Relaxed surfaces of NGa2Fe6 (Fm-3m)

Miller indices refer to the conventional cell with roughly a = 7.5 Å. A slab's termination, or an adsorbate's site, needn't be the most stable one. Unless it was free, the lattice is the bulk crystal's, which may come from another functional.

A (111) slab (36 Fe, 12 Ga and 6 N atoms), relaxed in r2SCAN:
54
Lattice="5.2816 0 0 0 9.1534 0 0 0 27.081" pbc="T T F"
N 2.641 1.473 7.299
Ga 0 3.149 8.018
Ga 2.641 7.499 7.957
Fe 2.641 3.056 8.143
Fe 1.235 0.712 8.156
Fe 4.047 0.712 8.156
Fe 1.349 5.275 8.333
Fe 3.933 5.275 8.333
Fe 0 7.644 8.267
Fe 0 1.475 10.232
Fe 1.281 8.475 10.206
Fe 4.001 8.475 10.206
Ga 2.641 1.531 10.305
Fe 1.434 3.826 10.286
Fe 3.847 3.826 10.286
Fe 2.641 6.033 10.317
Ga 0 6.116 10.302
N 0 3.056 11.362
N 2.641 7.643 11.364
Ga 0 0.008 12.445
Fe 2.641 0.072 12.493
Fe 1.35 2.227 12.546
Fe 3.932 2.227 12.546
Ga 2.641 4.564 12.485
Fe 0 4.656 12.484
Fe 1.227 6.853 12.511
Fe 4.054 6.853 12.511
Fe 1.291 5.419 14.535
Fe 3.991 5.419 14.535
Fe 1.413 0.794 14.57
Fe 3.868 0.794 14.57
Fe 2.641 2.99 14.598
Ga 0 3.082 14.596
Fe 0 7.575 14.587
Ga 2.641 7.638 14.636
N 0 0.003 15.717
N 2.641 4.591 15.719
Ga 2.641 1.531 16.78
Fe 0 1.614 16.764
Fe 1.206 3.82 16.796
Fe 4.075 3.82 16.796
Ga 0 6.116 16.775
Fe 2.641 6.172 16.848
Fe 1.36 8.325 16.875
Fe 3.922 8.325 16.875
Fe 1.292 2.371 18.748
Fe 3.99 2.371 18.748
Fe 2.641 0.002 18.814
Fe 0 4.59 18.938
Fe 1.406 6.934 18.925
Fe 3.875 6.934 18.925
Ga 0 0.147 19.123
Ga 2.641 4.497 19.063
N 0 6.174 19.781

A (111) slab (36 Fe, 12 Ga and 6 N atoms), relaxed in r2SCAN with the first 18 atoms held:
54
Lattice="5.2816 0 0 0 9.1534 0 0 0 26.0026" pbc="T T F"
N 2.641 1.529 11.384
N 0 6.106 11.384
Fe 1.25 0.727 12.519
Fe 4.031 0.727 12.519
Ga 0 3.056 12.462
Fe 2.641 3.119 12.507
Fe 1.391 5.304 12.519
Fe 3.891 5.304 12.519
Ga 2.641 7.632 12.462
Fe 0 7.696 12.507
Fe 0 1.469 14.574
Ga 2.641 1.532 14.619
Fe 1.391 3.861 14.562
Fe 3.891 3.861 14.562
Fe 2.641 6.045 14.574
Ga 0 6.109 14.619
Fe 1.25 8.438 14.562
Fe 4.031 8.438 14.562
N 2.641 4.509 7.32
N 0 9.086 7.32
Fe 0 1.52 8.137
Ga 2.641 1.494 8.087
Ga 0 6.07 8.087
Fe 2.641 6.097 8.137
Fe 1.241 3.758 8.197
Fe 4.04 3.758 8.197
Fe 1.4 8.335 8.197
Fe 3.882 8.335 8.197
Fe 1.25 2.336 10.232
Fe 4.032 2.336 10.232
Fe 1.391 6.913 10.232
Fe 3.89 6.913 10.232
Ga 0 0.006 10.316
Fe 0 4.5 10.303
Ga 2.641 4.582 10.316
Fe 2.641 9.077 10.303
N 0 3.044 15.725
N 2.641 7.621 15.725
Ga 0 0.015 16.782
Fe 2.641 0.055 16.817
Fe 1.412 2.256 16.824
Fe 3.869 2.256 16.824
Fe 0 4.632 16.817
Ga 2.641 4.591 16.782
Fe 1.228 6.833 16.824
Fe 4.053 6.833 16.824
Fe 1.359 0.827 18.801
Fe 3.922 0.827 18.801
Fe 2.641 3.056 18.796
Fe 1.281 5.404 18.801
Fe 4 5.404 18.801
Fe 0 7.633 18.796
Ga 0 3.053 19.195
Ga 2.641 7.629 19.195

A (100) slab (24 Fe, 8 Ga and 4 N atoms, net moment 0.7 μB), relaxed in r2SCAN with the first 18 atoms held:
36
Lattice="5.2816 0 0 0 5.2816 0 0 0 27.3006" pbc="T T F"
N 0 0 10.808
Fe 1.391 1.391 10.808
Fe 3.891 1.391 10.808
Fe 1.391 3.891 10.808
Fe 3.891 3.891 10.808
Fe 2.641 2.641 12.599
Ga 2.641 0 12.677
Ga 0 2.641 12.677
Fe 0 0 12.755
Fe 1.25 1.25 14.546
Fe 4.031 1.25 14.546
N 2.641 2.641 14.546
Fe 1.25 4.031 14.546
Fe 4.031 4.031 14.546
Fe 0 0 16.337
Ga 2.641 0 16.415
Ga 0 2.641 16.415
Fe 2.641 2.641 16.493
N 2.641 2.641 6.97
Fe 1.261 1.261 7.193
Fe 4.02 1.261 7.193
Fe 1.261 4.02 7.193
Fe 4.02 4.02 7.193
Fe 0 0 8.874
Ga 2.641 0 8.946
Ga 0 2.641 8.946
Fe 2.641 2.641 9.03
N 0 0 18.33
Fe 1.394 1.394 18.265
Fe 3.888 1.394 18.265
Fe 1.394 3.888 18.265
Fe 3.888 3.888 18.265
Fe 2.641 2.641 19.989
Fe 0 0 20.196
Ga 2.641 0 20.291
Ga 0 2.641 20.291

A (110) slab (24 Fe, 8 Ga and 4 N atoms), relaxed in r2SCAN:
36
Lattice="5.2816 0 0 0 7.476 0 0 0 24.5626" pbc="T T F"
Fe 1.331 0 7.312
Fe 3.951 0 7.312
Ga 0 1.926 8.189
Ga 0 5.55 8.189
Fe 2.641 1.859 8.403
N 2.641 3.738 8.397
Fe 2.641 5.617 8.403
Fe 1.207 3.738 9.627
Fe 4.075 3.738 9.627
Fe 1.437 0 9.654
Fe 3.844 0 9.654
Fe 0 1.95 10.936
Fe 0 5.526 10.936
N 0 0 10.958
Ga 2.641 1.869 10.982
Ga 2.641 5.607 10.982
Fe 1.286 3.738 12.144
Fe 3.996 3.738 12.144
Fe 1.355 0 12.418
Fe 3.927 0 12.418
Fe 2.641 1.788 13.626
Ga 0 1.869 13.58
N 2.641 3.738 13.605
Ga 0 5.607 13.58
Fe 2.641 5.688 13.626
Fe 1.434 0 14.935
Fe 3.848 0 14.935
Fe 1.204 3.738 14.908
Fe 4.078 3.738 14.908
N 0 0 16.166
Fe 0 1.879 16.159
Fe 0 5.597 16.159
Ga 2.641 1.812 16.373
Ga 2.641 5.664 16.373
Fe 1.31 3.738 17.251
Fe 3.972 3.738 17.251

A (311) slab (60 Fe, 20 Ga and 10 N atoms), relaxed in r2SCAN:
90
Lattice="9.1534 0 0 -3.0585 10.1156 0 0 0 24.3351" pbc="T T F"
Ga 3.046 3.609 7.049
Ga 1.517 8.667 7.049
Fe 3.78 1.137 7.335
Fe 7.512 3.729 7.316
Fe 2.251 6.195 7.335
Fe 5.983 8.787 7.316
Fe 8.253 1.103 7.417
Fe 6.723 6.161 7.417
N -0.005 2.769 7.555
N -1.534 7.827 7.555
Ga 6.029 1.86 8.042
Ga 4.5 6.918 8.042
Fe 5.224 4.316 8.113
Fe 3.695 9.374 8.113
Fe 1.575 1.777 8.197
Fe 0.836 4.38 8.243
Fe 0.046 6.835 8.197
Fe -0.693 9.438 8.243
Fe 4.479 0.038 9.377
Fe 3.747 2.441 9.386
Ga -1.518 5.041 9.375
Fe 2.95 5.096 9.377
Fe 2.217 7.499 9.386
Ga -3.048 10.099 9.375
Fe -0.711 2.506 9.51
Fe -2.24 7.564 9.51
N 4.555 4.153 9.903
N 3.026 9.211 9.903
Fe 2.302 0.667 10.385
Fe 6.9 0.822 10.389
Fe 0.772 5.725 10.385
Fe 5.37 5.88 10.389
Ga 1.534 3.205 10.479
Fe 6.148 3.187 10.505
Fe 4.619 8.244 10.505
Ga 0.005 8.263 10.479
Fe -0.056 1.42 11.609
Ga 4.578 1.393 11.609
Fe -0.868 3.835 11.614
Fe -1.585 6.478 11.609
Ga 3.049 6.45 11.609
Fe -2.397 8.893 11.614
Fe 3.805 3.984 11.745
Fe 2.275 9.041 11.745
N 1.529 0.457 12.168
N 0 5.515 12.168
Fe 6.878 1.989 12.59
Fe 5.349 7.047 12.59
Fe 2.397 2.138 12.721
Fe 1.585 4.552 12.726
Ga 6.104 4.58 12.726
Fe 0.868 7.196 12.721
Fe 0.056 9.61 12.726
Ga 4.575 9.638 12.726
Fe 4.534 2.786 13.83
Fe 3.005 7.844 13.83
Fe 5.312 0.093 13.946
Fe 0.757 0.248 13.95
Ga -0.005 2.767 13.856
Fe 3.783 5.151 13.946
Fe -0.772 5.306 13.95
Ga -1.534 7.825 13.856
N 6.128 1.819 14.432
N 4.599 6.877 14.432
Fe 2.24 3.466 14.825
Fe 0.711 8.524 14.825
Fe 6.936 3.532 14.949
Fe 5.407 8.589 14.949
Ga 3.048 0.932 14.961
Fe 7.733 0.877 14.958
Fe 6.204 5.935 14.958
Ga 1.518 5.989 14.961
Fe 0.693 1.593 16.092
Fe -0.046 4.195 16.138
Fe -0.836 6.651 16.092
Fe -1.575 9.253 16.138
Fe 5.458 1.657 16.222
Fe 3.929 6.715 16.222
Ga 4.653 4.112 16.293
Ga 3.124 9.17 16.293
N 1.534 3.204 16.78
N 0.005 8.261 16.78
Fe 2.43 4.87 16.918
Fe 0.901 9.927 16.918
Fe 3.171 2.243 17.019
Fe 6.903 4.835 17
Fe 1.641 7.301 17.019
Fe 5.374 9.893 17
Ga 7.637 2.364 17.286
Ga 6.107 7.422 17.286

A (211) slab (48 Fe, 16 Ga and 8 N atoms, net moment 1.1 μB), relaxed in r2SCAN with the first 23 atoms held:
72
Lattice="5.2816 0 0 0 12.941 0 0 0 26.3446" pbc="T T F"
N 2.641 0.004 11.647
Fe 0 3.194 11.583
Ga 2.641 3.239 11.647
Ga 2.641 9.71 11.647
Fe 0 9.754 11.71
Fe 1.391 5.454 12.369
Fe 3.891 5.454 12.369
Fe 1.25 11.81 12.45
Fe 4.031 11.81 12.45
Fe 2.641 7.509 13.109
Ga 0 1.084 13.172
Fe 2.641 1.128 13.236
N 0 4.319 13.172
Ga 0 7.554 13.172
Fe 1.25 9.769 13.894
Fe 4.031 9.769 13.894
Fe 1.391 3.184 13.976
Fe 3.891 3.184 13.976
Fe 0 11.824 14.635
Ga 2.641 5.399 14.698
N 2.641 8.634 14.698
Ga 2.641 11.869 14.698
Fe 0 5.443 14.761
N 0 0.334 7.191
Ga 0 10.117 7.262
Fe 2.641 10.144 7.501
Fe 1.354 12.234 7.812
Fe 3.928 12.234 7.812
Fe 1.291 5.672 8.006
Fe 3.99 5.672 8.006
Ga 2.641 7.733 8.321
Fe 0 7.736 8.428
Ga 2.641 1.313 8.613
N 2.641 4.482 8.554
Fe 0 1.359 8.66
Fe 1.332 3.298 9.404
Fe 3.949 3.298 9.404
Fe 1.353 9.803 9.443
Fe 3.929 9.803 9.443
Ga 0 11.917 10.034
Fe 2.641 11.853 9.989
Ga 0 5.43 10.097
N 0 8.619 10.12
Fe 2.641 5.46 10.268
Fe 1.222 1.152 10.894
Fe 4.06 1.152 10.894
Fe 1.383 7.504 10.947
Fe 3.898 7.504 10.947
Fe 1.391 1.15 15.419
Fe 3.89 1.15 15.419
Fe 1.241 7.471 15.474
Fe 4.041 7.471 15.474
Fe 2.641 3.208 16.086
N 0 0.022 16.239
Ga 0 3.234 16.253
Ga 0 9.68 16.279
Fe 2.641 9.747 16.308
Fe 1.383 11.805 16.916
Fe 3.899 11.805 16.916
Fe 1.33 5.389 16.955
Fe 3.952 5.389 16.955
Fe 0 7.375 17.583
N 2.641 4.18 17.788
Ga 2.641 7.316 17.938
Fe 0 0.89 17.953
Ga 2.641 0.934 18.026
Fe 1.294 2.985 18.341
Fe 3.988 2.985 18.341
Fe 1.389 9.431 18.401
Fe 3.892 9.431 18.401
Fe 2.641 11.466 18.879
Ga 0 11.395 19.132
